Relaxed structures from a DFT study of CCHCHCHC(C)CHC adsorbed on Ru(0001) precovered with 3.9 CO per nm²

They can include metastable forms and reference structures, such as a clean host or a free molecule. Learned potentials proposed many of the starting structures, and made any amorphous part.

A slab (C12H4O4Ru64), relaxed in rev-vdW-DF2 with the first 32 atoms held:
84
Lattice="10.8425 0 0 -5.4212 9.3898 0 0 0 25" pbc="T T F"
Ru 0 1.565 6
Ru 2.711 1.565 6
Ru 5.421 1.565 6
Ru 8.132 1.565 6
Ru -1.355 3.912 6
Ru 1.355 3.912 6
Ru 4.066 3.912 6
Ru 6.777 3.912 6
Ru -2.711 6.26 6
Ru 0 6.26 6
Ru 2.711 6.26 6
Ru 5.421 6.26 6
Ru -4.066 8.607 6
Ru -1.355 8.607 6
Ru 1.355 8.607 6
Ru 4.066 8.607 6
Ru 1.355 0.783 8.138
Ru 4.066 0.783 8.138
Ru 6.777 0.783 8.138
Ru 9.487 0.783 8.138
Ru 0 3.13 8.138
Ru 2.711 3.13 8.138
Ru 5.421 3.13 8.138
Ru 8.132 3.13 8.138
Ru -1.355 5.477 8.138
Ru 1.355 5.477 8.138
Ru 4.066 5.477 8.138
Ru 6.777 5.477 8.138
Ru -2.711 7.825 8.138
Ru 0 7.825 8.138
Ru 2.711 7.825 8.138
Ru 5.421 7.825 8.138
Ru 5.42 1.573 10.245
Ru -1.341 3.917 10.249
Ru 1.355 3.899 10.246
Ru -4.059 8.603 10.232
Ru -1.315 8.609 10.231
Ru 1.371 8.591 10.246
Ru 0.01 1.565 10.316
Ru 2.702 1.562 10.273
Ru 8.132 1.563 10.256
Ru 4.069 3.907 10.3
Ru 6.793 3.902 10.277
Ru 5.405 6.248 10.269
Ru -2.686 6.256 10.255
Ru -0.015 6.272 10.255
Ru 2.725 6.259 10.25
Ru 4.073 8.605 10.276
Ru 9.434 0.736 12.322
Ru 4.076 0.755 12.3
Ru 6.71 5.456 12.346
Ru -0.001 7.838 12.318
Ru 2.725 7.822 12.311
Ru 6.754 0.753 12.449
Ru 2.691 3.111 12.401
Ru 5.432 3.122 12.387
Ru 8.074 3.07 12.384
Ru 1.354 5.519 12.408
Ru 4.051 5.484 12.373
Ru 5.375 7.781 12.394
Ru -2.665 7.89 12.365
Ru 1.344 0.791 12.55
Ru 0.014 3.116 12.482
Ru -1.347 5.482 12.482
C -2.717 6.34 13.6
C -1.414 3.912 13.701
C -4.037 8.527 13.704
C 4.052 3.802 13.809
C 0.838 2.047 14.073
C 6.655 0.697 14.329
C 1.317 5.692 14.297
C 7.098 6.287 14.595
C 6.306 7.542 14.594
C 8.676 3.43 14.796
O 4.091 3.925 14.996
H 9.03 2.472 15.2
O 0.833 2.103 15.254
O 1.291 5.786 15.449
H 5.564 7.735 15.375
O 6.602 0.676 15.488
C 6.935 5.212 15.515
C 7.632 4.014 15.581
H 6.137 5.333 16.252
H 7.294 3.35 16.381

A slab (C12H4O4Ru64), relaxed in rev-vdW-DF2 with the first 32 atoms held:
84
Lattice="10.8425 0 0 -5.4212 9.3898 0 0 0 25" pbc="T T F"
Ru 0 1.565 6
Ru 2.711 1.565 6
Ru 5.421 1.565 6
Ru 8.132 1.565 6
Ru -1.355 3.912 6
Ru 1.355 3.912 6
Ru 4.066 3.912 6
Ru 6.777 3.912 6
Ru -2.711 6.26 6
Ru 0 6.26 6
Ru 2.711 6.26 6
Ru 5.421 6.26 6
Ru -4.066 8.607 6
Ru -1.355 8.607 6
Ru 1.355 8.607 6
Ru 4.066 8.607 6
Ru 1.355 0.783 8.138
Ru 4.066 0.783 8.138
Ru 6.777 0.783 8.138
Ru 9.487 0.783 8.138
Ru 0 3.13 8.138
Ru 2.711 3.13 8.138
Ru 5.421 3.13 8.138
Ru 8.132 3.13 8.138
Ru -1.355 5.477 8.138
Ru 1.355 5.477 8.138
Ru 4.066 5.477 8.138
Ru 6.777 5.477 8.138
Ru -2.711 7.825 8.138
Ru 0 7.825 8.138
Ru 2.711 7.825 8.138
Ru 5.421 7.825 8.138
Ru 5.434 1.579 10.245
Ru -1.344 3.925 10.246
Ru 2.727 6.269 10.249
Ru -4.052 8.607 10.227
Ru -1.309 8.607 10.219
Ru 1.364 8.592 10.246
Ru 0.017 1.567 10.325
Ru 2.695 1.574 10.268
Ru 8.133 1.569 10.264
Ru 1.361 3.897 10.258
Ru 4.071 3.907 10.284
Ru 6.792 3.898 10.29
Ru -2.687 6.26 10.255
Ru -0.009 6.272 10.26
Ru 5.407 6.251 10.271
Ru 4.074 8.608 10.275
Ru 9.447 0.738 12.324
Ru 2.715 3.141 12.34
Ru 5.408 3.15 12.335
Ru 4.058 5.454 12.314
Ru 0.011 7.831 12.322
Ru 2.72 7.824 12.31
Ru 6.792 0.749 12.445
Ru 4.082 0.808 12.407
Ru 8.077 3.082 12.392
Ru 6.686 5.448 12.36
Ru 1.381 5.512 12.43
Ru 5.369 7.779 12.391
Ru -2.675 7.889 12.356
Ru 1.342 0.789 12.541
Ru 0.011 3.125 12.492
Ru -1.344 5.488 12.481
C -2.719 6.344 13.599
C -1.411 3.929 13.707
C -4.053 8.518 13.69
C 0.69 1.984 14.066
C 7.022 0.548 14.304
C 3.958 0.954 14.296
C 1.463 5.579 14.32
C 7.081 6.283 14.579
C 6.296 7.54 14.588
C 8.651 3.424 14.772
O 0.659 1.981 15.249
H 9.01 2.475 15.187
O 3.887 1.038 15.447
H 5.556 7.735 15.371
O 7.164 0.44 15.452
C 7.566 3.981 15.525
C 6.872 5.18 15.46
O 1.5 5.612 15.477
H 6.047 5.29 16.169
H 7.203 3.296 16.296

A slab (C12H4O4Ru64), relaxed in rev-vdW-DF2 with the first 32 atoms held:
84
Lattice="10.8425 0 0 -5.4212 9.3898 0 0 0 25" pbc="T T F"
Ru 0 1.565 6
Ru 2.711 1.565 6
Ru 5.421 1.565 6
Ru 8.132 1.565 6
Ru -1.355 3.912 6
Ru 1.355 3.912 6
Ru 4.066 3.912 6
Ru 6.777 3.912 6
Ru -2.711 6.26 6
Ru 0 6.26 6
Ru 2.711 6.26 6
Ru 5.421 6.26 6
Ru -4.066 8.607 6
Ru -1.355 8.607 6
Ru 1.355 8.607 6
Ru 4.066 8.607 6
Ru 1.355 0.783 8.138
Ru 4.066 0.783 8.138
Ru 6.777 0.783 8.138
Ru 9.487 0.783 8.138
Ru 0 3.13 8.138
Ru 2.711 3.13 8.138
Ru 5.421 3.13 8.138
Ru 8.132 3.13 8.138
Ru -1.355 5.477 8.138
Ru 1.355 5.477 8.138
Ru 4.066 5.477 8.138
Ru 6.777 5.477 8.138
Ru -2.711 7.825 8.138
Ru 0 7.825 8.138
Ru 2.711 7.825 8.138
Ru 5.421 7.825 8.138
Ru 2.717 6.243 10.25
Ru -2.688 6.253 10.246
Ru -1.314 8.63 10.232
Ru 1.364 8.602 10.248
Ru 2.707 1.546 10.255
Ru 0.016 1.572 10.32
Ru 5.422 1.579 10.25
Ru 8.138 1.559 10.265
Ru -1.346 3.906 10.277
Ru 1.336 3.92 10.257
Ru 4.078 3.912 10.266
Ru 6.784 3.902 10.28
Ru 5.396 6.249 10.261
Ru 0.007 6.261 10.272
Ru -4.069 8.606 10.253
Ru 4.075 8.618 10.271
Ru 4.068 0.776 12.31
Ru 5.405 3.136 12.326
Ru 1.332 5.48 12.324
Ru 4.049 5.452 12.311
Ru -0.012 7.81 12.322
Ru 9.417 0.744 12.367
Ru 6.732 0.775 12.44
Ru 2.713 3.134 12.427
Ru 8.045 3.083 12.384
Ru 6.684 5.449 12.358
Ru 2.7 7.78 12.434
Ru 5.385 7.763 12.373
Ru -2.652 7.872 12.352
Ru 1.354 0.768 12.512
Ru -0.016 3.127 12.532
Ru -1.35 5.488 12.499
C -2.731 6.342 13.612
C -1.458 3.939 13.729
C -4.003 8.524 13.666
C 0.067 1.547 13.879
C 6.479 0.804 14.307
C 2.929 3.253 14.305
C 2.785 7.55 14.305
C 7.048 6.306 14.571
C 6.287 7.576 14.561
C 8.547 3.436 14.755
O -0.235 1.299 15.014
H 8.867 2.471 15.16
H 5.551 7.807 15.338
O 6.338 0.825 15.459
O 3.053 3.321 15.456
C 7.472 4.007 15.513
C 6.798 5.213 15.45
O 2.856 7.414 15.455
H 5.963 5.338 16.147
H 7.091 3.319 16.273

A slab (C12H4O4Ru64), relaxed in rev-vdW-DF2 with the first 32 atoms held:
84
Lattice="10.8425 0 0 -5.4212 9.3898 0 0 0 25" pbc="T T F"
Ru 0 1.565 6
Ru 2.711 1.565 6
Ru 5.421 1.565 6
Ru 8.132 1.565 6
Ru -1.355 3.912 6
Ru 1.355 3.912 6
Ru 4.066 3.912 6
Ru 6.777 3.912 6
Ru -2.711 6.26 6
Ru 0 6.26 6
Ru 2.711 6.26 6
Ru 5.421 6.26 6
Ru -4.066 8.607 6
Ru -1.355 8.607 6
Ru 1.355 8.607 6
Ru 4.066 8.607 6
Ru 1.355 0.783 8.138
Ru 4.066 0.783 8.138
Ru 6.777 0.783 8.138
Ru 9.487 0.783 8.138
Ru 0 3.13 8.138
Ru 2.711 3.13 8.138
Ru 5.421 3.13 8.138
Ru 8.132 3.13 8.138
Ru -1.355 5.477 8.138
Ru 1.355 5.477 8.138
Ru 4.066 5.477 8.138
Ru 6.777 5.477 8.138
Ru -2.711 7.825 8.138
Ru 0 7.825 8.138
Ru 2.711 7.825 8.138
Ru 5.421 7.825 8.138
Ru 5.42 1.578 10.244
Ru 2.723 6.258 10.247
Ru -4.065 8.608 10.245
Ru -1.313 8.624 10.233
Ru 1.37 8.591 10.247
Ru 0.017 1.575 10.319
Ru 2.706 1.551 10.26
Ru 8.136 1.566 10.262
Ru -1.339 3.91 10.273
Ru 1.341 3.901 10.254
Ru 4.076 3.913 10.262
Ru 6.782 3.896 10.281
Ru -2.69 6.247 10.251
Ru 5.406 6.248 10.275
Ru -0.008 6.262 10.261
Ru 4.07 8.609 10.283
Ru 4.08 0.762 12.307
Ru 5.41 3.124 12.325
Ru 4.047 5.468 12.313
Ru -0.008 7.836 12.314
Ru 2.719 7.815 12.312
Ru 9.421 0.732 12.36
Ru 2.724 3.113 12.423
Ru 8.043 3.076 12.384
Ru 6.676 5.44 12.359
Ru 1.354 5.507 12.425
Ru 5.364 7.761 12.383
Ru -2.663 7.87 12.353
Ru 6.749 0.748 12.451
Ru 1.35 0.759 12.515
Ru -0.022 3.118 12.529
Ru -1.364 5.478 12.496
C -2.744 6.337 13.608
C -1.472 3.926 13.725
C -4.014 8.517 13.673
C 0.097 1.566 13.9
C 6.673 0.64 14.329
C 3.06 3.021 14.286
C 1.326 5.742 14.303
C 7.035 6.296 14.568
C 6.278 7.569 14.568
C 8.538 3.422 14.755
O -0.182 1.341 15.042
H 8.864 2.463 15.167
H 5.545 7.8 15.347
O 3.25 2.971 15.429
C 6.776 5.192 15.434
O 6.638 0.588 15.488
C 7.449 3.985 15.497
O 1.305 5.878 15.453
H 5.933 5.311 16.121
H 7.058 3.292 16.248

A slab (C12H4O4Ru64), relaxed in rev-vdW-DF2 with the first 32 atoms held:
84
Lattice="10.8425 0 0 -5.4212 9.3898 0 0 0 25" pbc="T T F"
Ru 0 1.565 6
Ru 2.711 1.565 6
Ru 5.421 1.565 6
Ru 8.132 1.565 6
Ru -1.355 3.912 6
Ru 1.355 3.912 6
Ru 4.066 3.912 6
Ru 6.777 3.912 6
Ru -2.711 6.26 6
Ru 0 6.26 6
Ru 2.711 6.26 6
Ru 5.421 6.26 6
Ru -4.066 8.607 6
Ru -1.355 8.607 6
Ru 1.355 8.607 6
Ru 4.066 8.607 6
Ru 1.355 0.783 8.138
Ru 4.066 0.783 8.138
Ru 6.777 0.783 8.138
Ru 9.487 0.783 8.138
Ru 0 3.13 8.138
Ru 2.711 3.13 8.138
Ru 5.421 3.13 8.138
Ru 8.132 3.13 8.138
Ru -1.355 5.477 8.138
Ru 1.355 5.477 8.138
Ru 4.066 5.477 8.138
Ru 6.777 5.477 8.138
Ru -2.711 7.825 8.138
Ru 0 7.825 8.138
Ru 2.711 7.825 8.138
Ru 5.421 7.825 8.138
Ru 0.004 1.556 10.242
Ru 2.716 1.568 10.246
Ru -1.338 3.916 10.249
Ru 4.062 3.914 10.25
Ru 0 6.243 10.249
Ru 2.689 6.269 10.21
Ru 5.429 6.253 10.245
Ru 8.138 1.546 10.269
Ru 5.422 1.555 10.28
Ru 1.354 3.909 10.279
Ru 6.787 3.91 10.261
Ru -2.717 6.256 10.273
Ru -4.063 8.603 10.311
Ru -1.353 8.609 10.26
Ru 1.358 8.616 10.254
Ru 4.085 8.601 10.28
Ru 6.794 0.765 12.327
Ru 9.509 0.753 12.336
Ru -1.372 5.484 12.307
Ru -2.665 7.782 12.324
Ru 2.698 7.822 12.309
Ru 4.12 0.737 12.39
Ru -0.013 3.133 12.38
Ru 5.494 3.097 12.36
Ru 8.174 3.105 12.41
Ru 6.819 5.449 12.4
Ru 1.354 5.503 12.37
Ru 4.027 5.537 12.37
Ru 0.011 7.801 12.437
Ru 1.346 0.759 12.496
Ru 2.695 3.13 12.545
Ru 5.426 7.835 12.546
C 4.128 3.978 13.601
C 2.785 1.526 13.732
C 5.391 6.189 13.712
C 1.198 3.986 13.852
C -4.987 9.176 14.061
C 8.429 3.034 14.281
C 0.074 7.707 14.32
C 5.105 3.963 14.638
C 5.883 5.224 14.626
C 3.523 1.076 14.845
O 1.101 4.09 15.036
H 3.194 0.11 15.249
O -5.076 9.242 15.238
O 8.558 3.004 15.434
H 6.629 5.433 15.399
O 0.105 7.665 15.479
C 4.538 1.697 15.642
C 5.229 2.902 15.581
H 5.986 3.046 16.358
H 4.853 1.058 16.472

A slab (C4O4Ru64), relaxed in rev-vdW-DF2 with the first 32 atoms held:
72
Lattice="10.8425 0 0 -5.4212 9.3898 0 0 0 25" pbc="T T F"
Ru 0 1.565 6
Ru 2.711 1.565 6
Ru 5.421 1.565 6
Ru 8.132 1.565 6
Ru -1.355 3.912 6
Ru 1.355 3.912 6
Ru 4.066 3.912 6
Ru 6.777 3.912 6
Ru -2.711 6.26 6
Ru 0 6.26 6
Ru 2.711 6.26 6
Ru 5.421 6.26 6
Ru -4.066 8.607 6
Ru -1.355 8.607 6
Ru 1.355 8.607 6
Ru 4.066 8.607 6
Ru 1.355 0.783 8.138
Ru 4.066 0.783 8.138
Ru 6.777 0.783 8.138
Ru 9.487 0.783 8.138
Ru 0 3.13 8.138
Ru 2.711 3.13 8.138
Ru 5.421 3.13 8.138
Ru 8.132 3.13 8.138
Ru -1.355 5.477 8.138
Ru 1.355 5.477 8.138
Ru 4.066 5.477 8.138
Ru 6.777 5.477 8.138
Ru -2.711 7.825 8.138
Ru 0 7.825 8.138
Ru 2.711 7.825 8.138
Ru 5.421 7.825 8.138
Ru 1.365 3.897 10.244
Ru 1.361 8.587 10.245
Ru 0.001 1.564 10.267
Ru 2.726 1.567 10.263
Ru 5.419 1.563 10.251
Ru 8.142 1.561 10.255
Ru -1.341 3.914 10.276
Ru 4.071 3.908 10.294
Ru 6.78 3.906 10.255
Ru 5.43 6.249 10.283
Ru -2.702 6.258 10.285
Ru -0.003 6.265 10.261
Ru 2.719 6.259 10.261
Ru -4.059 8.595 10.254
Ru -1.346 8.602 10.269
Ru 4.071 8.61 10.267
Ru 4.07 0.75 12.315
Ru 9.486 0.789 12.319
Ru -0.011 3.12 12.322
Ru 8.14 3.142 12.32
Ru -1.375 5.473 12.325
Ru 6.802 5.483 12.327
Ru -2.7 7.81 12.325
Ru -0.024 7.826 12.324
Ru 2.744 7.824 12.322
Ru 5.413 7.802 12.326
Ru 1.359 0.779 12.447
Ru 6.775 0.774 12.439
Ru 2.697 3.123 12.386
Ru 5.449 3.127 12.387
Ru 1.333 5.486 12.439
Ru 4.071 5.518 12.389
C 4.12 3.871 13.787
C 1.357 0.804 14.34
C 6.75 0.796 14.332
C 1.204 5.588 14.327
O 4.053 3.926 14.977
O 1.355 0.824 15.496
O 6.736 0.812 15.489
O 1.132 5.652 15.479
